Relaxed surfaces of Zr3GeO (Cmcm)

Miller indices refer to the conventional cell with roughly a = 3.5 Å, b = 11.1 Å, c = 8.6 Å. A slab's termination, or an adsorbate's site, needn't be the most stable one. Unless it was free, the lattice is the bulk crystal's, which may come from another functional.

A (023) slab (20 Ge, 20 O and 60 Zr atoms), relaxed in r2SCAN:
100
Lattice="7.0888 0 0 1.7722 18.6874 0 0 0 27.6738" pbc="T T F"
O 1.773 16.89 7.793
Ge 3.576 13.377 8.225
Ge 7.059 13.377 8.224
Zr 1.768 4.513 8.543
Zr 5.32 4.52 8.547
Zr 3.441 17.866 8.538
Zr 7.193 17.866 8.538
Zr 1.774 8.416 8.707
Zr 5.314 8.397 8.702
O 3.551 9.78 8.673
O 7.08 9.778 8.671
Zr 3.544 1.867 8.948
Zr 7.09 1.858 9.03
Zr 5.318 11.429 9.037
Zr 1.773 11.464 9.029
Zr 1.773 15.172 9.043
Zr 5.317 15.234 9.157
Ge 3.54 6.377 9.361
Ge 7.092 6.383 9.364
O 5.312 2.96 10.049
O 1.777 2.959 10.052
Ge 5.317 18.2 10.6
Ge 1.772 18.265 10.712
Zr 3.543 9.498 10.971
Zr 7.09 9.495 10.967
Zr 3.544 4.098 11.071
Zr 7.089 4.116 11.095
Zr 3.552 13.26 11.053
Zr 7.082 13.261 11.053
O 1.773 14.787 11.274
O 5.317 14.806 11.309
Zr 1.775 6.796 11.468
Zr 5.314 6.795 11.466
Zr 1.79 1.411 11.628
Zr 5.299 1.412 11.628
Zr 3.53 16.337 11.612
Zr 7.104 16.337 11.612
Ge 1.771 11.345 11.925
Ge 5.318 11.335 11.929
O 3.545 7.903 12.537
O 7.089 7.906 12.538
Ge 1.777 4.455 13.204
Ge 5.312 4.455 13.203
Zr 1.773 14.37 13.512
Zr 5.317 14.38 13.522
Zr 5.317 18.156 13.539
Zr 1.773 9.019 13.649
Zr 5.316 9.017 13.648
Zr 1.772 18.171 13.552
O 1.772 1.01 13.837
O 5.317 1.01 13.837
Zr 3.544 11.689 14.025
Zr 7.09 11.691 14.026
Zr 3.544 2.537 14.122
Zr 7.089 2.552 14.135
Zr 3.544 6.338 14.161
Zr 7.089 6.328 14.152
Ge 3.54 16.253 14.47
Ge 7.094 16.253 14.471
O 1.772 12.805 15.137
O 5.317 12.802 15.135
Ge 3.545 9.363 15.749
Ge 7.088 9.373 15.745
Zr 1.755 0.61 16.046
Zr 5.334 0.609 16.046
Zr 1.787 4.371 16.062
Zr 5.301 4.371 16.062
Zr 3.542 13.912 16.206
Zr 7.092 13.913 16.208
O 3.544 5.921 16.4
O 7.089 5.902 16.365
Zr 1.765 7.448 16.62
Zr 5.323 7.447 16.62
Zr 1.773 16.61 16.602
Zr 5.316 16.592 16.579
Zr 1.773 11.21 16.702
Zr 5.315 11.213 16.707
Ge 3.545 2.443 16.962
Ge 7.088 2.508 17.073
O 3.54 17.749 17.622
O 7.094 17.748 17.625
Ge 1.776 14.331 18.312
Ge 5.313 14.325 18.31
Zr 7.088 5.474 18.516
Zr 3.543 0.163 18.643
Zr 3.544 5.536 18.631
Zr 3.544 9.244 18.645
Zr 7.088 9.279 18.637
Zr 7.09 0.153 18.726
O 1.765 10.928 19.001
O 5.325 10.93 19.003
Zr 3.543 12.292 18.967
Zr 7.092 12.311 18.972
Zr 1.876 2.842 19.136
Zr 5.212 2.842 19.136
Zr 3.549 16.195 19.131
Zr 7.085 16.188 19.127
Ge 1.741 7.331 19.449
Ge 5.347 7.331 19.449
O 3.544 3.818 19.881

A (133) slab (12 Ge, 12 O and 36 Zr atoms), relaxed in r2SCAN with the first 25 atoms held:
60
Lattice="7.6773 0 0 -0.3137 11.4886 0 0 0 26.7134" pbc="T T F"
Zr 2.916 9.37 11.307
Ge 5.65 9.258 11.432
Ge 2.028 3.475 11.475
O 0 6.367 11.453
Zr 4.761 3.363 11.599
Zr 5.361 6.552 11.932
Zr 0.138 10.761 12.272
O 2.455 11.257 12.405
Zr 5.085 0.265 12.538
Zr 7.54 4.474 12.878
Zr 0.461 7.663 13.21
Ge 3.195 7.551 13.335
Ge 7.251 1.768 13.378
O 5.223 4.659 13.357
Zr 2.307 1.656 13.503
Zr 2.906 4.845 13.836
Zr 5.361 9.054 14.176
O 0 9.55 14.308
Zr 2.317 10.046 14.441
Zr 5.085 2.767 14.781
Zr 5.684 5.955 15.114
Ge 0.74 5.844 15.239
Ge 4.796 0.061 15.282
O 2.768 2.952 15.26
Zr 7.216 11.438 15.406
Ge 3.338 1.245 7.561
Zr 0.651 1.282 7.765
Zr 2.636 10.046 8.307
Zr 5.422 2.617 8.626
O 0 3.171 8.551
Zr 2.281 3.609 8.787
Zr 4.686 7.843 9.202
Ge 4.582 5.101 9.38
Zr 5.354 10.99 9.374
O 2.466 8.147 9.502
Ge 0.427 10.884 9.577
Zr 7.269 4.954 9.786
Zr 0.162 8.175 10.054
Zr 2.904 0.957 10.374
O 5.197 1.433 10.517
Zr 7.523 1.919 10.646
Zr 2.364 6.207 10.802
Zr 0.402 3.11 15.915
Zr 2.913 7.381 16.065
O 5.232 7.887 16.204
Zr -0.144 8.362 16.365
Zr 2.577 1.139 16.622
Zr 3.192 4.337 16.933
Ge 2.058 9.898 17.121
O 0.327 1.174 17.229
Ge 5.875 4.199 17.358
Zr 4.796 9.816 17.413
Zr 5.751 1.432 17.534
Zr 0.503 5.685 17.925
Zr 5.035 6.698 18.075
O 2.787 6.129 18.157
Zr -0.135 10.75 18.437
O 5.581 11.24 18.781
Zr 2.139 8.021 18.948
Ge 7.145 8.006 19.172

A (112) slab (16 Ge, 16 O and 48 Zr atoms), relaxed in r2SCAN:
80
Lattice="11.1084 0 0 -2.2619 11.4082 0 0 0 25.5987" pbc="T T F"
O 8.699 0.703 7.911
O 3.209 0.936 7.851
Ge -0.524 3.773 8.017
Ge -1.759 9.358 8.046
Zr 1.752 2.33 8.337
Zr 0.599 8.115 8.353
Zr 3.802 7.254 8.75
Zr 4.906 1.607 8.779
Zr 8.132 2.507 8.792
Zr 6.902 8.181 8.82
Zr 10.461 0.318 8.949
Zr 5.177 10.849 8.945
Zr 6.201 5.151 9.014
Zr 9.295 6.022 8.967
Ge 3.731 4.024 9.302
Ge 2.706 9.659 9.301
Zr 0.25 10.981 9.393
Zr 1.259 5.35 9.505
O 1 1.331 10.172
O 6.607 1.284 10.189
O -0.153 7.05 10.177
O 5.44 6.981 10.202
Zr -0.474 3.034 10.804
Ge 8.244 4.377 10.822
Zr -1.594 8.731 10.827
Ge 7.108 10.067 10.814
Zr 2.695 2.265 11.323
Zr 1.562 7.996 11.296
Zr 5.806 3.169 11.396
Zr 4.665 8.847 11.39
Zr 5.115 0.086 11.503
Zr 3.963 5.785 11.553
Zr 7.094 6.703 11.643
Zr 8.222 0.966 11.655
Zr 0.26 0.259 12.089
Ge 1.543 4.613 12.135
Zr -0.885 5.969 12.105
Ge 0.436 10.351 12.108
O 4.329 1.958 12.82
O 9.875 1.954 12.795
O 3.186 7.663 12.779
O 8.749 7.667 12.803
Zr 8.4 3.652 13.494
Ge 5.971 5.008 13.463
Zr 7.254 9.362 13.51
Ge 4.817 10.678 13.49
Zr -0.707 8.655 13.944
Zr 0.421 2.918 13.956
Zr 3.551 3.836 14.046
Zr 2.4 9.535 14.096
Zr 2.85 0.773 14.208
Zr 1.709 6.452 14.202
Zr 5.952 1.624 14.303
Zr 4.82 7.356 14.276
Zr 9.108 0.89 14.772
Ge -0.73 5.243 14.776
Zr 7.989 6.586 14.795
Ge -1.855 10.962 14.785
O 2.074 2.64 15.397
O 7.668 2.571 15.422
O 0.908 8.337 15.41
O 6.514 8.29 15.427
Zr 6.256 4.271 16.094
Zr 5.003 10.048 16.206
Ge 3.784 5.596 16.297
Ge 2.547 11.37 16.298
Zr 9.328 3.599 16.631
Zr 1.314 4.469 16.584
Zr 8.162 9.303 16.649
Zr 0.076 10.18 16.654
Zr 0.612 1.439 16.779
Zr 3.713 2.367 16.849
Zr -0.617 7.114 16.806
Zr 2.608 8.014 16.819
Zr 6.916 1.505 17.246
Zr 5.763 7.29 17.261
Ge 9.274 0.263 17.553
Ge 8.038 5.848 17.582
O 4.306 8.685 17.747
O -1.184 8.917 17.688

A (113) slab (20 Ge, 20 O and 60 Zr atoms), relaxed in r2SCAN:
100
Lattice="5.8151 0 0 0.666 26.5112 0 0 0 25.8904" pbc="T T F"
O 6.414 26.26 7.862
Zr 1.499 9.402 8.096
Zr 4.695 22.589 8.174
Zr 2.839 6.409 8.307
Ge 4.639 8.634 8.333
Zr 6.028 19.634 8.298
Ge 1.935 21.884 8.27
Ge 3.206 2.166 8.463
Ge 0.686 15.332 8.472
Zr 1.538 24.568 8.603
Zr 4.125 11.275 8.677
Zr 1.255 12.559 8.705
Zr 4.574 25.865 8.742
O 1.062 5.318 8.789
O 4.257 18.558 8.798
Zr 5.038 4.163 9.117
Zr 2.415 17.425 9.128
Zr 0.683 1.194 9.178
Zr 3.906 14.462 9.249
O 2.176 10.66 9.744
O 5.396 23.918 9.768
Zr 0.39 6.988 10.013
Zr 3.592 20.259 10.008
Zr 2.008 3.974 10.267
Zr 5.216 17.193 10.262
O 5.843 2.73 10.73
Zr 3.052 8.707 10.737
O 3.218 15.993 10.745
Ge 3.782 6.043 10.785
Zr 5.977 10.049 10.809
Ge 5.302 12.737 10.787
Ge 1.166 19.292 10.785
Zr 6.265 21.97 10.759
Ge 2.698 25.999 10.771
Zr 3.404 23.302 10.855
Zr 3.885 1.523 11.15
Zr 1.286 14.782 11.185
Zr 2.785 11.902 11.452
Zr 6.031 25.145 11.485
O 1.091 8.083 11.857
O 4.306 21.327 11.872
Zr 5.257 4.287 12.239
Zr 2.649 17.541 12.255
Zr 0.911 1.434 12.477
Zr 4.124 14.678 12.463
O 4.735 0.18 12.945
Ge 2.699 3.503 12.906
Zr 1.992 6.181 12.909
O 2.16 13.435 12.945
Ge 5.91 16.752 12.925
Zr 5.204 19.427 12.919
Zr 4.932 7.443 12.971
Ge 4.226 10.119 12.965
Zr 2.329 20.69 12.981
Ge 1.622 23.368 12.985
Zr 6.012 12.193 13.427
Zr 3.41 25.437 13.414
Zr 1.672 9.33 13.635
Zr 4.879 22.584 13.651
O 5.83 5.544 14.019
O 3.23 18.788 14.033
Zr 4.105 1.726 14.405
Zr 1.536 14.969 14.438
Zr 3.035 12.089 14.706
Zr 6.251 25.348 14.741
Zr 0.916 3.569 15.036
Ge 1.623 0.872 15.119
Zr 3.871 4.901 15.131
Ge 3.154 7.579 15.106
O 1.103 10.878 15.145
Ge 4.833 14.134 15.104
Zr 4.159 16.822 15.082
Ge 0.539 20.828 15.105
Zr 1.269 18.164 15.154
O 4.293 24.141 15.161
Zr 4.92 9.677 15.628
Zr 2.313 22.897 15.624
Zr 0.729 6.612 15.883
Zr 3.93 19.883 15.877
O 4.74 2.952 16.122
O 2.145 16.21 16.146
Zr 0.414 12.409 16.642
Zr 3.638 25.676 16.712
Zr 1.905 9.446 16.762
Zr 5.098 22.708 16.774
Zr 5.562 1.006 17.149
O 5.879 8.313 17.092
O 3.259 21.553 17.101
Zr 3.066 14.312 17.185
Zr 6.011 15.596 17.213
Zr 2.783 2.303 17.287
Ge 3.635 11.538 17.418
Ge 1.115 24.705 17.427
Ge 2.386 4.987 17.62
Zr 4.107 7.237 17.593
Ge 5.497 18.237 17.557
Zr 1.481 20.462 17.583
Zr 5.441 4.282 17.716
Zr 2.822 17.469 17.795
O 3.722 0.611 18.029

A (023) slab (10 Ge, 10 O and 30 Zr atoms), relaxed in r2SCAN with the first 15 atoms held:
50
Lattice="3.5444 0 0 1.7722 18.6874 0 0 0 27.021" pbc="T T F"
Zr 1.772 6.759 11.471
Zr 1.772 1.42 11.643
Zr 3.544 16.326 11.586
Ge 1.772 11.296 11.917
O 3.544 7.892 12.57
Ge 1.772 4.488 13.222
Zr 1.772 14.363 13.496
Zr 1.772 18.145 13.553
Zr 1.772 9.025 13.668
O 1.772 1.01 13.837
Zr 3.544 11.683 14.006
Zr 3.544 2.563 14.121
Zr 3.544 6.345 14.178
Ge 3.544 16.22 14.452
O 1.772 12.816 15.104
O 1.772 16.893 7.817
Ge 3.544 13.319 8.224
Zr 1.772 4.526 8.532
Zr 3.544 17.732 8.503
Zr 1.772 8.373 8.684
O 3.544 9.742 8.668
Zr 3.544 1.921 9.003
Zr 1.772 11.402 9.036
Zr 1.772 15.144 9.075
Ge 3.544 6.375 9.379
O 1.772 2.946 10.06
Ge 1.772 18.262 10.683
Zr 3.544 9.447 10.967
Zr 3.544 4.107 11.09
Zr 3.544 13.212 11.059
O 1.772 14.759 11.262
Ge 3.544 9.361 15.765
Zr 1.772 0.639 16.047
Zr 1.772 4.378 16.054
Zr 3.544 13.918 16.203
O 3.544 5.899 16.399
Zr 1.772 7.435 16.645
Zr 1.772 16.621 16.572
Zr 1.772 11.219 16.688
Ge 3.544 2.516 17.05
O 3.544 17.77 17.615
Ge 1.772 14.353 18.303
Zr 3.544 5.47 18.567
Zr 3.544 0.202 18.687
Zr 3.544 9.26 18.656
O 1.772 10.936 18.983
Zr 3.544 12.311 18.955
Zr 1.772 2.813 19.131
Zr 3.544 16.222 19.118
Ge 1.772 7.306 19.458

A (041) slab (16 Ge, 16 O and 48 Zr atoms), relaxed in r2SCAN:
80
Lattice="7.0888 0 0 1.7722 17.9794 0 0 0 25.5383" pbc="T T F"
O 1.772 17.879 7.827
Zr 1.766 4.24 7.896
Zr 5.323 4.241 7.896
Ge 1.758 7.023 8.183
Ge 5.33 7.025 8.185
Zr 1.652 0.818 8.747
Zr 5.437 0.818 8.747
Zr 3.543 9.001 8.906
Zr 7.089 9.015 8.922
O 1.772 13.929 8.877
O 5.317 13.923 8.882
Zr 1.773 16.092 8.885
Zr 1.78 11.843 9.007
Zr 5.31 11.839 9.006
Zr 5.316 16.065 9.028
Ge 3.545 2.847 9.456
Ge 7.089 2.908 9.523
Zr 3.544 5.727 9.904
Zr 7.088 5.728 9.929
O 1.778 9.931 10.095
O 5.311 9.931 10.095
Zr 3.544 13.966 10.38
Zr 7.09 13.966 10.379
Ge 3.517 16.818 10.846
Ge 7.117 16.817 10.846
Zr 1.771 8.05 11.367
Zr 5.317 8.049 11.368
Zr 3.545 10.74 11.407
Zr 7.089 10.744 11.404
Zr 3.544 0.805 11.474
Zr 7.089 0.857 11.509
Zr 1.782 3.558 11.496
Zr 5.307 3.558 11.497
O 1.786 5.801 11.468
O 5.303 5.8 11.467
Ge 1.773 12.752 12.131
Ge 5.317 12.751 12.134
Zr 1.772 15.548 12.539
Zr 5.317 15.567 12.531
O 1.81 1.706 12.769
O 5.279 1.706 12.769
Zr 3.544 5.825 13.007
Zr 7.089 5.844 12.999
Ge 3.544 8.641 13.404
Ge 7.088 8.64 13.407
Zr 7.089 2.555 14.029
Zr 3.554 17.833 14.041
Zr 7.079 17.834 14.042
Zr 3.544 2.607 14.064
Zr 1.772 10.648 14.134
Zr 5.316 10.652 14.131
O 3.558 15.591 14.071
O 7.075 15.591 14.07
Zr 3.544 13.342 14.171
Zr 7.09 13.342 14.171
Ge 1.744 4.574 14.693
Ge 5.344 4.574 14.692
Zr 1.771 7.426 15.159
Zr 5.317 7.425 15.158
O 3.55 11.461 15.443
O 7.084 11.46 15.444
Zr 1.773 15.663 15.609
Zr 5.317 15.665 15.634
Ge 7.089 0.504 16.015
Ge 3.544 0.565 16.082
Zr 3.545 5.326 16.51
Zr 7.082 9.548 16.532
Zr 3.551 9.552 16.532
Zr 1.772 12.377 16.617
Zr 5.318 12.391 16.632
Zr 7.088 5.299 16.653
O 3.544 7.468 16.656
O 7.089 7.463 16.661
Zr 1.652 2.595 16.792
Zr 5.437 2.594 16.792
Ge 3.531 14.367 17.353
Ge 7.103 14.369 17.356
Zr 3.538 17.151 17.643
Zr 7.095 17.152 17.643
O 7.089 3.512 17.712

A (001) slab (8 Ge, 8 O and 24 Zr atoms), relaxed in r2SCAN:
40
Lattice="3.5444 0 0 0 11.077 0 0 0 32.105" pbc="T T F"
O 0 0.407 7.664
Zr 1.772 1.326 8.098
Zr 0 6.862 8.113
Zr 1.772 4.902 9.595
Ge 1.772 8.301 9.597
Zr 0 10.395 9.641
Ge 0 2.823 9.708
Zr 1.772 1.514 11.343
Zr 0 7.061 11.341
O 1.772 5.563 11.696
O 0 11.072 11.733
Zr 0 4.058 12.226
Zr 1.772 9.568 12.217
Zr 0 0.642 13.908
Ge 1.772 2.748 13.911
Zr 1.772 6.194 13.899
Ge 0 8.295 13.925
Zr 0 4.041 15.614
Zr 1.772 9.583 15.626
O 1.772 5.537 16.046
O 0 0.002 16.059
Zr 1.772 1.498 16.491
Zr 0 7.032 16.479
Ge 0 2.791 18.194
Zr 1.772 4.896 18.197
Ge 1.772 8.321 18.18
Zr 0 10.422 18.206
Zr 1.772 1.48 19.879
Zr 0 7.047 19.888
O 1.772 5.543 20.372
O 0 11.052 20.409
Zr 0 4.025 20.762
Zr 1.772 9.555 20.764
Ge 1.772 2.716 22.397
Zr 0 0.637 22.51
Zr 1.772 6.22 22.464
Ge 0 8.315 22.508
Zr 0 4.213 24.007
Zr 1.772 9.754 23.992
O 1.772 5.132 24.441
